Relaxed structures: amorphous SiO2/HfO2 with an oxide layer of 50% Li and 50% Rb

Each slab has the added oxide between SiO2 below and HfO2 above. Learned potentials melted, quenched and relaxed it. DFT then relaxed only its middle, for up to 12 steps.

A slab (Hf24Li4O100Rb4Si24), relaxed in r2SCAN:
156
Lattice="10.5 0 0 0 10.5 0 0 0 29" pbc="T T F"
O 9.097 1.572 5.49
O 8.231 4.339 5.579
O 7.171 6.848 5.581
O 8.261 9.441 5.636
O 0.413 10.182 5.88
Si 9.341 0.075 6.141
O 3.192 10.084 6.231
Si 8.939 3.014 6.282
O 5.529 4.785 6.251
Si 7.1 5.345 6.261
Si 7.196 8.347 6.268
O 5.653 8.899 6.286
O 5.599 0.946 6.465
O 2.897 3.779 6.704
O 10.487 3.394 6.793
Si 4.717 10.113 6.851
Si 1.708 10.411 6.863
O 1.726 1.472 7.302
O 7.702 2.66 7.306
Si 4.393 4.19 7.309
Si 1.526 3.075 7.367
Si 6.295 1.896 7.603
O 9.164 0.213 7.759
O 7.541 5.536 7.82
O 7.702 8.119 7.798
O 5.116 2.912 8.005
O 1.435 9.415 8.12
O 4.138 5.215 8.542
O 4.487 10.1 8.46
O 6.744 0.899 8.794
Si 7.386 6.855 8.764
O 1.603 3.578 8.9
Si 8.28 0.438 9.08
O 5.848 6.997 9.263
Si 1.427 9.309 9.754
Si 4.933 5.759 9.885
O 8.4 6.754 9.998
O 8.094 9.601 9.983
Si 4.297 10.219 10.038
O 8.731 1.603 10.12
O 0.482 0.061 10.278
O 0.916 7.908 10.326
O 6.046 4.628 10.449
O 2.918 9.461 10.387
Si 1.504 3.886 10.46
O 4.112 1.23 10.609
O 0.982 5.341 10.828
O 0.381 2.816 10.934
O 5.498 9.491 10.853
O 3.988 6.215 11.038
Si 7.068 9.528 11.232
O 2.861 3.433 11.305
Si 0.452 1.26 11.375
Si 0.914 6.826 11.577
Si 8.36 6.88 11.605
Si 8.258 1.655 11.685
Si 3.273 1.919 11.817
Si 6.568 4.408 11.99
O 7.273 0.407 12.088
O 1.871 1.126 12.138
O 7.568 3.037 12.083
O 9.856 6.978 12.145
O 7.452 8.19 12.057
O 7.709 5.583 12.306
O 9.684 1.244 12.429
Li 3.749 4.997 12.433
O 1.839 6.888 12.832
Rb 4.063 8.15 12.945
O 5.47 4.464 13.104
O 4.072 1.8 13.203
Rb 10.242 4.38 13.515
Li 0.759 1.815 14.522
O 2.258 3.203 14.568
Si 3.34 2.039 14.681
O 2.334 0.687 14.915
Rb 7.386 0.917 15.074
Rb 7.433 5.48 15.375
O 9.828 2.181 15.556
Li 0.889 7.309 15.658
O 4.517 1.994 15.768
O 0.109 5.637 15.825
Li 1.551 4.295 15.912
O 0.767 9.241 15.957
Si 1.872 10.364 16.24
O 3.218 10.029 17.087
O 1.138 0.796 17.394
O 8.855 7.4 17.427
O 8.913 0.229 17.458
Hf 9.961 2.206 17.457
O 8.819 3.977 17.453
O 5.926 0.323 17.627
O 0.895 3.772 17.617
O 3.62 4.009 17.577
O 6.143 3.99 17.56
O 3.625 7.28 17.595
O 6.094 7.346 17.59
Hf 4.942 2.32 17.737
Hf 10.157 5.585 17.738
O 0.878 7.35 17.727
Hf 10.012 8.997 17.828
Hf 4.812 9.002 18.021
Hf 4.776 5.632 18.104
O 3.443 1.933 19
Hf 7.499 0.364 19.056
O 8.602 2.098 19.131
Hf 2.202 3.792 19.122
Hf 7.563 3.883 19.09
Hf 2.247 7.327 19.149
Hf 7.533 7.347 19.093
Hf 2.189 0.369 19.179
O 8.632 5.654 19.313
O 8.612 9.089 19.354
O 6.122 2.168 19.503
O 0.903 5.54 19.528
O 3.395 5.605 19.521
O 3.421 9.125 19.461
O 0.828 9.233 19.452
O 0.95 2.063 19.615
O 6.114 5.625 19.602
O 6.11 9.085 19.577
O 2.02 0.358 21.23
O 7.272 0.365 21.237
O 2.022 3.862 21.232
O 7.272 3.856 21.237
O 2.021 7.36 21.235
O 7.271 7.36 21.236
O 4.744 0.361 21.426
O 9.993 0.359 21.426
O 4.744 3.859 21.43
O 9.994 3.861 21.428
O 4.745 7.359 21.431
O 9.993 7.36 21.429
Hf 0.608 2.11 21.712
Hf 5.861 2.11 21.722
Hf 0.609 5.611 21.718
Hf 5.858 5.609 21.72
Hf 0.609 9.11 21.716
Hf 5.859 9.111 21.717
Hf 3.272 0.358 22.816
Hf 8.524 0.359 22.82
Hf 3.272 3.858 22.818
Hf 8.524 3.859 22.821
Hf 3.273 7.358 22.819
Hf 8.523 7.359 22.82
O 1.978 2.111 23.185
O 4.42 2.107 23.244
O 7.229 2.113 23.2
O 9.672 2.109 23.241
O 1.978 5.61 23.193
O 4.42 5.608 23.244
O 7.229 5.611 23.193
O 9.671 5.61 23.244
O 1.978 9.114 23.191
O 4.419 9.109 23.241
O 7.229 9.113 23.191
O 9.671 9.11 23.244

A slab (Hf24Li4O100Rb4Si24), relaxed in r2SCAN:
156
Lattice="10.5 0 0 0 10.5 0 0 0 29" pbc="T T F"
O 8.393 4.509 5.392
O 8.244 7.063 5.382
O 7.973 9.884 5.467
O 0.347 5.81 5.604
O 7.394 2.097 5.734
O 5.726 4.216 5.867
O 3.001 4.612 5.896
Si 9.213 5.822 5.919
O 9.852 1.128 6.071
Si 8.248 0.815 6.243
Si 7.237 3.66 6.171
Si 8.273 8.459 6.224
O 0.649 3.451 6.314
Si 1.443 4.853 6.407
O 4.195 2.248 6.503
Si 4.308 3.884 6.591
O 9.821 8.393 6.66
Si 0.405 1.994 6.951
O 1.873 1.411 7.201
O 9.158 5.789 7.545
O 1.326 9.439 7.47
Si 3.43 1.327 7.591
O 7.431 8.527 7.639
O 3.8 10.243 7.696
O 7.784 0.582 7.797
O 7.485 3.846 7.784
O 1.698 5.361 7.937
Si 0.031 8.687 8.063
O 4.382 4.26 8.194
O 10.147 2.132 8.346
O 3.086 7.684 8.258
Si 2.68 9.255 8.318
Si 8.338 4.94 8.642
Si 7.905 9.722 8.678
Si 1.965 6.646 8.876
O 0.535 7.417 8.933
O 9.495 9.501 9.007
O 3.798 1.893 9.063
Si 4.32 3.333 9.576
O 7.338 5.829 9.558
O 9.351 4.265 9.672
Si 9.894 2.765 9.796
O 2.308 9.634 9.877
O 2.375 6.176 10.31
O 7.643 10.052 10.283
O 8.818 1.835 10.534
O 5.616 3.06 10.508
O 3.137 3.751 10.589
O 0.676 2.98 10.706
O 5.009 6.002 10.792
O 0.058 10.474 11.034
Si 8.947 0.323 11.093
Si 6.654 5.99 11.054
Si 1.668 10.359 11.189
O 2.474 1.255 11.323
Si 2.103 2.837 11.43
Si 3.552 6.364 11.402
O 7 4.624 11.948
O 7.132 7.22 11.904
O 3.423 7.917 11.877
Si 6.039 3.309 12.101
Rb 5.684 9.566 12.305
O 8.666 0.3 12.682
O 6.84 2.016 12.705
Rb 10.187 5.094 12.682
O 3.034 5.606 12.681
O 1.974 9.754 12.675
O 1.989 3.139 12.976
O 4.822 3.512 13.103
Si 2.388 8.207 13.156
O 1.062 7.45 13.56
Si 7.918 1.347 13.743
Li 2.816 1.468 13.726
Li 7.304 6.71 13.678
Hf 3.305 4.393 14.175
O 8.843 2.472 14.449
O 3.409 8.306 14.416
O 7.446 0.331 14.895
O 8.307 5.335 14.945
Rb 10.325 9.714 14.921
O 4.816 0.186 15.149
O 7.405 8.047 15.053
O 3.19 2.561 15.237
O 1.629 4.673 15.335
O 4.195 5.881 15.273
Li 1.029 6.559 15.254
Si 3.699 7.356 15.725
O 6.365 3.043 15.996
Hf 8.259 3.666 16.025
Hf 6.254 9.534 15.957
Hf 4.83 1.875 16.242
Hf 8.352 6.782 16.351
O 4.853 8.152 16.534
O 2.369 7.3 16.646
Hf 1.736 3.257 16.738
O 10.208 7.162 16.726
O 0.817 1.415 16.808
O 10.162 3.836 17.094
O 5.898 0.49 17.48
O 7.951 5.17 17.572
O 7.266 8.056 17.602
O 3.596 2.647 17.694
Li 5.66 6.96 17.744
Hf 1.219 6.469 18.132
O 8.277 2.428 18.239
O 2.202 4.716 18.204
Hf 10.188 1.282 18.399
O 8.554 10.459 18.736
O 4.996 5.779 18.833
Hf 9.249 4.277 18.956
Rb 3.296 9.521 18.954
Hf 6.844 1.204 19.075
Hf 4.058 4.218 19.083
Hf 7.852 8.654 19.345
O 10.171 5.942 19.401
O 0.629 10.363 19.354
O 0.291 2.817 19.503
O 5.6 2.784 19.481
O 1.811 7.228 19.766
O 6.302 9.728 19.922
O 7.348 7.164 20.584
O 9.532 8.335 20.672
O 9.116 4.035 20.979
O 4.079 4.578 21.126
O 6.71 1.197 21.235
O 6.607 4.644 21.245
Hf 0.004 10.108 21.2
O 4.096 1.199 21.286
O 9.417 1.301 21.264
O 4.146 8.048 21.25
O 1.325 4.671 21.469
Hf 0.655 6.668 21.451
Hf 5.587 2.925 21.622
Hf 0.254 2.869 21.729
Hf 5.693 6.458 21.652
O 1.397 1.012 21.793
O 1.419 8.616 21.999
Hf 5.494 10.138 21.964
Hf 8.268 7.88 22.323
O 6.292 8.407 22.453
Hf 8.179 4.572 22.647
O 9.572 6.304 22.659
Hf 8.047 1.258 22.8
Hf 2.873 4.674 22.771
O 9.007 9.78 22.762
Hf 2.972 1.395 22.932
Hf 3.113 8.021 22.908
O 6.94 3.011 23.13
O 7.141 6.246 23.149
O 4.22 2.995 23.162
O 4.298 6.287 23.171
O 1.843 6.43 23.213
O 9.416 2.928 23.281
O 1.742 3.004 23.334
O 3.674 9.976 23.357
O 6.431 0.315 23.539

A slab (Hf24Li4O100Rb4Si24), relaxed in r2SCAN:
156
Lattice="10.5 0 0 0 10.5 0 0 0 29" pbc="T T F"
O 4.413 2.258 5.474
O 3.94 5.146 5.524
O 2.058 3.404 5.663
O 4.41 7.723 5.778
O 2.868 0.084 5.935
O 1.858 6.798 5.933
O 5.436 10.142 5.865
Si 3.628 3.621 6.008
O 9.622 7.086 5.982
O 7.02 7.79 6.14
Si 4.308 0.776 6.223
O 0.536 1.276 6.171
Si 3.434 6.524 6.26
Si 5.616 8.594 6.429
O 0.703 9.109 6.352
O 10.113 3.799 6.503
Si 0.883 2.815 6.592
O 7.891 5.193 6.613
Si 0.564 7.515 6.61
Si 8.194 6.815 6.733
Si 1.424 10.497 6.671
O 8.135 2.381 7.324
Si 8.693 3.921 7.277
O 3.928 3.719 7.597
O 4.317 1.161 7.814
O 3.536 6.479 7.87
O 5.439 8.671 8.046
O 1.507 2.741 8.108
O 0.491 7.145 8.206
O 1.609 0.13 8.293
O 6.822 0.281 8.342
O 8.406 7.182 8.314
Si 7.302 1.797 8.608
Si 4.563 2.6 8.551
O 6.127 2.892 8.649
O 8.848 4.271 8.837
Si 1.221 1.483 9.095
Si 6.03 9.64 9.196
O 10.123 1.42 9.27
Si 9.74 7.282 9.252
Si 4.059 6.429 9.361
O 5.563 5.812 9.58
O 4.004 2.741 10.051
O 2.962 5.534 10.122
O 9.846 8.661 10.111
O 7.066 8.837 10.128
O 7.833 1.72 10.157
O 4.099 7.789 10.243
O 4.835 10.199 10.172
Si 8.893 4.561 10.406
O 9.612 6.052 10.396
O 1.81 1.651 10.579
Si 9.37 1.718 10.657
O 7.373 4.492 11.029
Si 6.122 5.527 11.082
O 9.649 3.279 11.153
Si 4.294 9.062 11.212
Si 3.056 2.424 11.359
O 9.722 0.443 11.633
Si 9.788 9.293 11.619
Si 3.126 5.332 11.713
Si 7.002 8.35 11.664
O 6.902 6.765 11.788
O 2.477 3.887 12.005
O 4.785 5.232 12.014
O 2.983 9.185 12.109
O 5.576 8.877 12.256
O 8.369 8.862 12.363
O 2.395 6.568 12.479
O 0.487 8.617 12.458
O 3.671 1.693 12.58
Si 2.001 8.128 12.925
Rb 4.899 0.161 14.226
O 2.166 8.251 14.481
Rb 2.149 3.112 14.962
Rb 6.063 3.838 15
Rb 8.911 8.489 15.363
Li 2.548 6.992 15.743
Li 1.983 9.679 15.69
O 3.748 5.444 15.89
Li 5.331 6.465 15.918
O 7.068 6.039 16.061
O 6.847 10.324 16.06
O 0.337 10.246 16.265
O 3.679 10.07 16.469
Li 5.356 9.167 16.676
O 4.92 7.323 17.598
Hf 7.159 0.638 17.746
O 8.926 1.787 17.702
O 1.784 4.299 17.688
O 9.055 4.453 17.732
O 1.882 6.908 17.73
O 5.394 1.896 17.752
O 9.212 6.983 17.834
O 5.561 4.693 17.942
Hf 3.645 5.519 17.855
Hf 7.414 5.695 17.904
Hf 10.494 0.424 17.978
O 1.945 1.414 17.967
Hf 3.848 0.491 18.146
Hf 0.233 5.49 18.251
O 8.585 9.806 18.395
O 5.74 9.877 18.551
O 0.418 9.304 19.185
O 3.433 9.366 19.332
Hf 1.935 2.923 19.362
Hf 8.917 3.016 19.375
Hf 5.51 3.178 19.379
O 3.634 4.101 19.412
Hf 1.962 8.048 19.407
Hf 5.221 8.152 19.358
Hf 9.107 8.205 19.369
O 7.303 4.248 19.606
O 7.155 7.216 19.564
O 0.2 4.15 19.711
O 0.12 1.639 19.847
O 7.189 1.688 19.802
O 3.705 1.674 19.904
O 0.232 6.822 19.887
O 3.651 6.808 19.851
O 1.926 2.794 21.499
O 5.427 2.792 21.497
O 8.928 2.792 21.497
O 1.926 8.045 21.506
O 5.426 8.043 21.501
O 8.931 8.042 21.504
O 1.929 0.267 21.696
O 5.429 0.266 21.694
O 8.932 0.265 21.696
O 1.929 5.519 21.699
O 5.427 5.518 21.697
O 8.93 5.517 21.697
Hf 0.18 1.382 21.983
Hf 3.679 1.382 21.982
Hf 7.181 1.38 21.981
Hf 0.179 6.633 21.99
Hf 3.678 6.633 21.989
Hf 7.179 6.631 21.988
Hf 1.928 4.045 23.085
Hf 5.428 4.043 23.082
Hf 8.929 4.043 23.083
Hf 1.929 9.298 23.089
Hf 5.429 9.296 23.085
Hf 8.931 9.295 23.087
O 0.176 2.75 23.456
O 3.681 2.751 23.452
O 7.178 2.751 23.451
O 0.179 5.19 23.513
O 3.677 5.191 23.512
O 7.178 5.191 23.51
O 0.177 8 23.465
O 3.684 8.002 23.461
O 7.176 8.003 23.456
O 0.181 10.442 23.512
O 3.678 10.444 23.509
O 7.18 10.444 23.508

A slab (Hf24Li4O100Rb4Si24), relaxed in r2SCAN:
156
Lattice="10.5 0 0 0 10.5 0 0 0 28" pbc="T T F"
O 0.461 9.756 5.116
O 0.655 1.933 5.222
O 9.621 7.134 5.311
O 3.019 0.403 5.549
O 9.746 4.379 5.615
Si 1.363 0.512 5.726
Si 9.87 8.713 5.81
O 8.379 9.39 5.8
Si 10.28 2.947 6.206
O 5.738 10.232 6.229
Si 9.252 5.818 6.259
Si 4.124 10.233 6.606
O 8.962 2.128 6.744
O 7.651 5.815 6.665
O 4.944 6.432 6.743
O 3.642 8.702 6.667
Si 7.14 9.61 6.857
O 2.16 6.698 7.206
O 1.25 0.537 7.342
O 0.056 8.493 7.263
Si 3.674 7.267 7.378
O 0.745 3.134 7.522
Si 6.43 6.566 7.457
O 6.796 8.162 7.52
O 10.139 5.967 7.616
Si 0.728 7.141 7.858
O 7.773 0.113 7.97
O 4.055 0.388 8.1
Si 8.644 1.46 8.196
Si 0.999 1.764 8.379
O 10.056 1.245 8.97
O 7.908 2.6 9.011
O 6.143 5.999 8.979
O 3.961 7.389 8.973
O 2.054 2.43 9.417
O 5.601 3.475 9.482
O 0.887 7.295 9.471
Si 4.661 0.371 9.623
O 3.542 4.747 9.867
Si 5.182 4.965 9.877
O 5.199 9.356 9.947
O 6.069 1.071 9.975
Si 6.737 2.537 10.084
O 0.948 4.813 10.067
Si 2.222 3.832 10.26
Si 4.066 8.232 10.329
Li 7.211 9.418 10.429
O 2.685 8.951 10.649
O 3.563 0.826 10.699
Si 0.672 6.27 10.726
O 0.903 0.223 11.039
O 9.31 8.903 11.062
O 9.637 6.37 11.274
O 5.711 5.239 11.369
O 8.709 0.729 11.54
O 7.211 7.502 11.497
Si 2.452 10.352 11.459
O 7.289 2.86 11.553
O 4.597 7.487 11.621
Si 9.998 10.243 11.714
O 9.995 2.92 11.829
O 2.148 3.418 11.842
Si 8.8 7.602 11.937
O 1.684 6.52 12.012
Si 5.901 6.663 12.149
Si 8.607 2.187 12.307
Si 0.768 3.3 12.781
O 2.747 10.343 12.994
O 0.364 4.797 13.321
O 10.348 10.031 13.255
O 8.94 7.79 13.513
Si 1.445 5.998 13.579
O 6.008 6.503 13.682
Li 1.294 0.555 13.875
O 8.428 2.208 13.859
Rb 4.027 2.48 13.881
O 1.026 2.327 13.993
Rb 8.133 4.921 14.091
O 0.871 7.192 14.501
Rb 6.47 9.034 14.626
O 2.467 5.398 14.694
Li 3.106 9.739 14.737
Hf 10.201 8.866 14.914
Li 9.903 2.168 14.953
O 4.517 0.24 15.385
O 1.248 10.142 15.54
O 8.793 9.958 15.738
Rb 4.978 5.671 16.004
Hf 1.534 6.159 16.489
O 7.404 4.26 16.746
O 2.935 7.54 16.713
O 10.215 7.492 16.764
O 10.178 2.003 16.853
O 3.23 2.147 16.939
O 7.169 7.13 16.877
Hf 1.536 0.872 17.132
O 6.774 1.473 17.149
O 10.366 4.846 17.107
Hf 4.798 0.684 17.2
Hf 8.623 0.599 17.35
Hf 8.554 5.735 17.423
O 2.434 4.874 17.699
O 5.308 9.336 17.798
O 2.949 10.241 18.01
O 0.118 10.281 18.092
Hf 6.783 3.23 18.426
O 5.155 4.334 18.375
Hf 10.17 3.277 18.511
Hf 6.724 8.146 18.498
Hf 3.392 8.323 18.457
O 8.232 9.538 18.497
Hf 3.425 3.401 18.553
Hf 10.164 8.449 18.587
O 1.452 2.251 18.927
O 4.99 1.894 19.026
O 8.634 1.945 18.991
O 8.498 4.455 18.977
O 8.601 7.086 19.047
O 1.482 7.503 18.965
O 4.981 7.175 19.063
O 3.265 3.157 20.671
O 6.767 3.158 20.672
O 10.268 3.156 20.674
O 3.268 8.407 20.669
O 6.771 8.409 20.668
O 10.27 8.408 20.667
O 3.267 0.63 20.864
O 6.769 0.632 20.866
O 10.267 0.629 20.868
O 3.268 5.88 20.867
O 6.765 5.88 20.866
O 10.265 5.88 20.868
Hf 1.517 1.744 21.156
Hf 5.018 1.745 21.153
Hf 8.519 1.745 21.157
Hf 1.516 6.994 21.152
Hf 5.017 6.996 21.153
Hf 8.515 6.994 21.154
Hf 3.267 4.408 22.256
Hf 6.765 4.408 22.256
Hf 10.266 4.408 22.258
Hf 3.267 9.658 22.254
Hf 6.768 9.659 22.254
Hf 10.267 9.656 22.255
O 1.517 3.112 22.628
O 5.016 3.112 22.626
O 8.518 3.113 22.629
O 1.516 8.362 22.623
O 5.019 8.364 22.624
O 8.517 8.363 22.625
O 1.518 0.303 22.681
O 5.017 0.304 22.678
O 8.517 0.305 22.683
O 1.517 5.554 22.679
O 5.016 5.554 22.681
O 8.513 5.554 22.682

A slab (Hf24Li4O100Rb4Si24), relaxed in r2SCAN:
156
Lattice="10.5 0 0 0 10.5 0 0 0 29" pbc="T T F"
O 3.448 8.718 5.399
O 6.03 9.548 5.529
O 0.634 7.739 5.554
O 8.596 8.468 5.887
O 4.009 0.845 5.995
Si 2.166 7.961 6.125
Si 4.506 9.771 6.11
O 7.993 0.663 6.16
O 9.42 3.087 6.279
Si 7.485 9.611 6.302
O 9.349 5.873 6.37
O 2.666 6.396 6.351
Si 9.773 7.464 6.443
O 10.472 0.589 6.545
O 3.148 3.468 6.463
Si 9.185 1.55 6.838
Si 3.411 1.947 7.058
Si 9.834 4.478 7.084
Si 2.521 4.906 7.059
O 0.948 4.583 7.233
O 1.863 9.152 7.239
Si 1.078 0.036 7.601
O 2.069 1.305 7.716
O 4.611 9.432 7.708
O 7.209 9.273 7.865
O 10.144 7.732 8.02
O 8.902 1.745 8.439
O 4.399 2.02 8.355
O 3.348 5.159 8.416
O 9.188 4.302 8.573
Si 5.838 8.989 8.663
O 0.243 10.16 8.941
O 5.655 7.423 9.051
Si 10.471 8.63 9.327
Si 9.129 2.923 9.507
Si 4.127 2.327 9.911
Si 2.958 4.993 9.98
O 2.953 3.407 10.166
O 9.132 8.507 10.207
O 6.117 9.67 10.178
O 10.476 2.468 10.287
Si 5.649 6.496 10.383
O 1.204 8.299 10.388
O 5.446 2.941 10.547
O 1.472 5.485 10.484
O 6.976 5.728 10.532
O 7.984 3.033 10.642
O 3.577 1.033 10.697
O 4.216 5.699 10.726
Si 6.663 2.9 11.608
Li 8.134 4.962 11.635
O 5.462 7.601 11.624
Si 9.206 8.02 11.73
Si 6.296 8.991 11.653
Si 0.519 5.406 11.82
O 9.714 6.455 11.798
Si 0.101 2.469 11.941
Si 1.39 8.826 11.937
Si 2.794 1.148 12.124
O 10.184 4.08 12.136
O 1.957 10.278 12.17
O 1.716 2.329 12.283
O 7.766 8.526 12.291
O 6.526 1.462 12.376
O 10.383 8.766 12.585
O 6.649 4.071 12.691
O 2.449 7.888 12.725
O 9.687 1.597 12.844
Li 5.075 5.135 12.757
O 5.525 9.709 12.897
Li 4.353 8.024 13.048
O 1.525 5.513 13.064
O 3.944 1.274 13.264
Si 5.509 0.794 13.481
Si 2.485 6.6 13.784
O 4.039 6.27 13.913
Rb 8.819 10.315 14.583
Rb 8.184 3.113 14.799
O 6.013 0.91 14.96
O 1.76 6.97 15.151
Rb 6.914 7.004 15.574
O 9.162 5.326 16.169
O 9.255 8.242 16.244
Hf 0.127 6.782 16.293
Li 5.637 0.944 16.837
Rb 3.692 5.032 16.817
O 0.74 5.476 17.724
O 0.779 7.905 17.795
O 8.054 3.025 17.872
O 8.094 10.398 17.893
O 0.042 2.962 18.048
O 5.499 9.909 18.027
O 5.3 2.854 18.133
Hf 9.307 4.721 18.085
O 5.951 6.874 18.117
Hf 9.412 8.763 18.225
O 0.157 10.457 18.158
Hf 9.245 1.424 18.533
O 8.92 6.742 18.526
Hf 4.431 8.258 18.609
O 3.095 6.809 18.949
O 2.939 9.498 18.913
O 2.63 4.21 19.19
Hf 1.236 6.651 19.395
Hf 4.041 2.915 19.636
Hf 6.817 3.174 19.586
Hf 6.673 10.246 19.612
O 2.474 1.61 19.703
Hf 1.085 3.176 19.732
O 7.867 4.862 19.669
Hf 7.14 6.788 19.686
Hf 1.442 10.291 19.718
O 7.969 8.658 19.778
O 7.855 1.439 19.967
O 0.083 4.923 20.145
O 0.298 8.456 20.14
O 10.472 1.422 20.228
O 5.272 4.491 20.231
O 5.465 8.407 20.244
O 5.346 1.399 20.262
O 1.349 3.133 21.842
O 6.599 3.123 21.843
O 1.351 6.621 21.837
O 6.601 6.625 21.84
O 1.351 10.124 21.841
O 6.602 10.119 21.842
O 4.074 3.122 22.036
O 9.322 3.127 22.033
O 4.076 6.622 22.033
O 9.325 6.625 22.03
O 4.075 10.122 22.033
O 9.327 10.128 22.035
Hf 5.19 1.372 22.326
Hf 10.439 1.378 22.326
Hf 5.19 4.874 22.326
Hf 10.442 4.876 22.323
Hf 5.194 8.372 22.326
Hf 10.442 8.374 22.321
Hf 2.605 3.124 23.424
Hf 7.856 3.125 23.426
Hf 2.606 6.622 23.422
Hf 7.859 6.623 23.423
Hf 2.607 10.121 23.424
Hf 7.857 10.123 23.425
O 1.313 1.38 23.795
O 3.753 1.371 23.849
O 6.562 1.373 23.796
O 1.314 4.88 23.799
O 3.756 4.873 23.849
O 6.565 4.877 23.796
O 9.006 4.875 23.849
O 1.315 8.373 23.793
O 3.755 8.372 23.85
O 6.566 8.374 23.799
O 9.007 8.373 23.846
O 9.003 1.376 23.851

A slab (Hf24Li4O100Rb4Si24), relaxed in r2SCAN:
156
Lattice="10.5 0 0 0 10.5 0 0 0 28" pbc="T T F"
O 6.463 9.793 5.012
O 0.962 0.732 5.065
O 8.982 10.395 5.073
O 8.366 7.775 5.25
O 3.79 0.089 5.293
O 9.45 2.54 5.314
O 7.145 3.904 5.393
O 9.337 5.275 5.623
Si 7.912 9.303 5.591
Si 9.97 1.032 5.673
O 4.889 5.607 5.696
O 4.597 8.189 5.74
Si 5.062 9.721 5.85
Si 2.286 0.317 5.929
O 4.737 3.018 5.936
Si 8.681 3.822 5.96
Si 5.747 4.28 6.127
Si 9.066 6.73 6.304
Si 4.341 6.861 6.601
O 0.046 7.358 6.635
O 1.889 9.407 6.641
O 2.49 1.681 6.803
O 2.732 6.909 6.946
Si 3.699 2.698 7.125
Si 1.471 7.931 7.198
O 7.829 9.237 7.224
O 9.979 0.842 7.289
O 5.452 10.163 7.389
O 8.748 3.639 7.58
O 8.011 6.479 7.564
O 3.157 4.156 7.666
O 6.177 4.528 7.678
O 5.326 6.929 7.91
O 4.516 2.015 8.344
O 0.675 4.201 8.304
Si 6.609 5.971 8.285
Si 6.807 9.943 8.279
O 7.74 0.722 8.732
Si 9.352 0.924 8.773
O 1.287 8.238 8.768
Si 9.688 3.817 8.872
Si 2.177 4.031 8.949
O 2.401 0.068 9.391
Si 3.483 1.332 9.518
O 9.688 2.328 9.534
O 10.184 10.283 9.524
O 2.441 2.598 9.714
O 6.233 9.355 9.672
Si 1.135 9.573 9.689
O 9.134 4.882 9.924
O 2.68 5.183 9.932
O 6.863 6.172 9.874
Li 5.101 7.229 10.402
O 4.531 0.812 10.624
Si 8.252 5.931 10.869
O 9.15 7.341 10.964
Si 5.547 10.048 11.059
O 0.944 8.946 11.161
O 0.962 6.331 11.382
Si 2.386 5.625 11.458
O 4.51 8.823 11.472
Si 0.091 7.644 11.672
O 3.636 6.584 11.826
O 6.534 10.456 12.179
O 7.843 5.389 12.264
O 2.271 4.352 12.428
Rb 9.137 2.816 12.494
Si 3.985 7.906 12.775
O 0.036 7.84 13.273
O 2.626 8.593 13.354
Li 7.214 0.485 13.829
O 5.119 7.651 13.809
Rb 3.697 0.9 13.915
Si 1.872 4.47 14.044
Si 1.186 8.621 14.165
O 7.198 2.3 14.281
O 0.652 10.133 14.307
O 0.338 4.099 14.389
Rb 5.482 4.465 14.488
Rb 7.948 7.338 14.465
O 2.32 5.903 14.604
O 2.608 3.259 14.803
Li 9.445 4.704 15.546
Li 5.055 8.176 15.537
O 8.325 0.061 15.653
O 1.263 8.115 15.667
O 9.88 1.982 16.063
Hf 7.676 2.14 16.12
Hf 1.088 3.044 16.184
Hf 10.466 10.478 16.169
O 7.871 4.221 16.425
O 1.826 1.122 16.452
O 5.6 1.565 16.628
Hf 2.303 6.574 16.633
O 0.293 4.861 16.83
O 3.792 7.865 16.834
O 6.458 8.214 16.753
O 9.506 8.669 16.865
O 3.29 4.838 16.985
Hf 7.685 9.679 17.453
O 7.639 1.15 17.962
O 6.026 6.042 18.217
O 0.803 10.056 18.171
O 1.213 2.981 18.287
Hf 7.649 4.784 18.332
O 1.132 6.711 18.315
Hf 5.129 7.949 18.312
Hf 2.156 1.069 18.484
Hf 4.466 4.652 18.54
Hf 5.667 1.326 18.563
O 6.165 3.442 18.606
Hf 10.358 8.299 18.633
O 6.011 9.771 18.692
Hf 0.33 4.718 18.806
O 9.121 3.534 18.95
O 3.606 10.35 18.93
O 3.731 2.713 18.984
O 9.088 6.32 18.96
O 3.746 6.481 19.094
O 8.834 9.573 19.091
O 2.095 1.233 20.638
O 7.348 1.238 20.624
O 2.096 4.722 20.645
O 7.348 4.734 20.624
O 2.098 8.22 20.638
O 7.351 8.232 20.622
O 4.619 1.234 20.822
O 9.873 1.234 20.834
O 4.621 4.732 20.828
O 9.874 4.732 20.837
O 4.622 8.23 20.818
O 9.877 8.235 20.829
Hf 3.501 2.982 21.124
Hf 8.758 2.985 21.116
Hf 3.504 6.48 21.123
Hf 8.759 6.484 21.112
Hf 3.505 9.981 21.115
Hf 8.76 9.984 21.113
Hf 0.841 1.23 22.225
Hf 6.089 1.235 22.207
Hf 0.839 4.729 22.229
Hf 6.093 4.735 22.209
Hf 0.841 8.23 22.223
Hf 6.092 8.234 22.204
O 2.132 2.975 22.602
O 4.941 2.984 22.643
O 7.38 2.988 22.581
O 2.131 6.479 22.597
O 4.941 6.487 22.643
O 7.38 6.488 22.576
O 10.188 6.485 22.649
O 2.132 9.976 22.586
O 4.941 9.984 22.637
O 7.38 9.985 22.574
O 10.189 2.982 22.653
O 10.19 9.982 22.65
